Relaxed point defects in Sr4Zr4O11 (Pm)

Each is one defect in a periodic cell, named by the atoms that it adds and removes. Nearby atoms may have rearranged, and its site needn't be the most stable one. Unless it was free, the lattice is the bulk crystal's, which may come from another functional.

One interstitial Cu atom (CuO44Sr16Zr16), relaxed in r2SCAN with the lattice free:
77
Lattice="11.642 0 -0.0314 5.7968 8.2555 5.8361 5.7968 -8.2555 5.8361" pbc="T T T"
O 1.578 -1.711 1.414
O 7.453 -1.697 1.425
O 7.464 1.849 1.432
O 1.637 1.86 1.423
O 5.387 0.017 2.577
O 11.203 0.033 2.551
Zr 5.777 -2.042 2.693
Zr 11.585 -2.046 2.681
Zr 5.768 2.067 2.707
Zr 11.636 2.097 2.746
Sr 14.485 -0.01 2.858
Sr 8.685 0.057 2.858
O 12.225 4.143 3.112
O 9.942 -2.325 3.931
O 4.172 -2.37 4.021
O 4.121 2.299 3.967
O 9.972 2.371 4.007
O 12.885 -1.803 4.337
O 12.907 1.542 4.323
O 7.034 1.74 4.349
O 7.033 -1.78 4.359
Cu 13.544 4.143 4.754
Sr 5.684 -4.113 5.416
Sr 11.494 -4.113 5.384
Sr 5.607 4.143 5.438
O 15.006 -0.072 5.53
O 9.118 -0.007 5.468
Zr 8.678 -6.173 5.591
Zr 14.519 -6.092 5.641
Zr 8.678 -2.053 5.591
Zr 14.519 -2.134 5.641
Zr 14.53 1.897 5.632
Zr 8.622 2.001 5.639
Sr 11.073 4.143 5.602
Zr 8.622 6.285 5.639
Zr 14.53 6.389 5.632
Sr 5.832 -8.163 5.813
Sr 11.612 -8.172 5.771
Sr 5.832 -0.062 5.813
Sr 11.612 -0.054 5.771
O 10.341 -5.869 6.848
O 10.341 -2.356 6.848
O 16.161 -5.783 6.938
O 16.161 -2.442 6.938
O 16.11 2.418 6.864
O 16.11 5.868 6.864
O 10.219 2.31 6.957
O 10.219 5.976 6.957
O 7.375 1.741 7.25
O 7.434 -1.83 7.259
O 13.261 -1.819 7.268
O 13.249 1.727 7.261
Sr 8.895 -4.113 8.191
O 11.184 0.013 8.413
O 17 -0.003 8.387
Sr 14.508 4.143 8.356
Sr 14.474 -4.113 8.468
Zr 11.564 -2.037 8.543
Zr 11.574 2.072 8.529
Zr 17.382 2.077 8.517
Sr 8.661 4.143 8.491
O 11.961 4.143 8.512
Zr 17.433 -2.067 8.582
O 17.781 4.143 8.597
O 11.896 -4.113 8.694
Sr 14.482 -0.026 8.694
Sr 20.282 0.04 8.694
O 9.918 -2.269 9.803
O 15.769 -2.341 9.843
O 15.738 2.356 9.767
O 9.969 2.4 9.857
O 12.831 -1.709 10.185
O 18.704 -1.512 10.159
O 12.83 1.811 10.195
O 18.682 1.833 10.173
O 14.915 0.037 11.304
O 20.802 0.102 11.366
